Relaxed surfaces of WN (Pm-3m)

Miller indices refer to the conventional cell with roughly a = 4.1 Å. A slab's termination, or an adsorbate's site, needn't be the most stable one. Unless it was free, the lattice is the bulk crystal's, which may come from another functional.

A (100) slab with N added as an adsorbate (N37W36), relaxed in RPBE with the first 36 atoms held:
73
Lattice="8.2751 0 0 0 8.2751 0 0 0 25.0839" pbc="T T F"
N 2.069 0 6.09
N 6.206 0 6.09
N 0 2.069 6.09
N 4.138 2.069 6.09
N 2.069 4.138 6.09
N 6.206 4.138 6.09
N 0 6.206 6.09
N 4.138 6.206 6.09
W 2.069 2.069 6.201
W 6.206 2.069 6.201
W 2.069 6.206 6.201
W 6.206 6.206 6.201
W 2.069 0 8.077
W 6.206 0 8.077
W 0 2.069 8.077
W 4.138 2.069 8.077
W 2.069 4.138 8.077
W 6.206 4.138 8.077
W 0 6.206 8.077
W 4.138 6.206 8.077
N 0 0 8.204
N 4.138 0 8.204
N 0 4.138 8.204
N 4.138 4.138 8.204
N 2.069 0 10.258
N 6.206 0 10.258
N 0 2.069 10.258
W 2.069 2.069 10.258
N 4.138 2.069 10.258
W 6.206 2.069 10.258
N 2.069 4.138 10.258
N 6.206 4.138 10.258
N 0 6.206 10.258
W 2.069 6.206 10.258
N 4.138 6.206 10.258
W 6.206 6.206 10.258
W 6.206 0.007 12.246
W 4.144 2.069 12.246
W 8.268 2.069 12.246
W 6.206 4.131 12.246
W 2.069 0.005 12.252
N 4.139 0.001 12.343
N 8.274 0.001 12.343
W 2.069 4.133 12.252
N 4.139 4.136 12.343
N 8.274 4.136 12.343
W 4.142 6.206 12.252
W 8.27 6.206 12.252
N 2.069 0.005 14.438
N 0.003 2.069 14.416
W 2.069 2.069 14.441
N 4.135 2.069 14.416
N 2.069 4.133 14.438
N 6.206 4.14 14.416
W 2.069 6.206 14.416
N 4.143 6.206 14.438
W 6.207 6.206 14.441
N 8.27 6.206 14.438
N 6.206 8.273 14.416
W 6.207 2.069 14.485
W 0.046 2.069 16.339
W 4.091 2.069 16.339
W 6.207 4.184 16.339
W 6.207 8.229 16.339
W 2.069 4.226 16.376
W 0.088 6.206 16.376
W 4.049 6.206 16.377
W 2.069 8.187 16.376
N 4.157 0.019 16.803
N 8.256 0.019 16.803
N 4.157 4.118 16.803
N 8.256 4.118 16.803
N 2.067 6.206 17.386
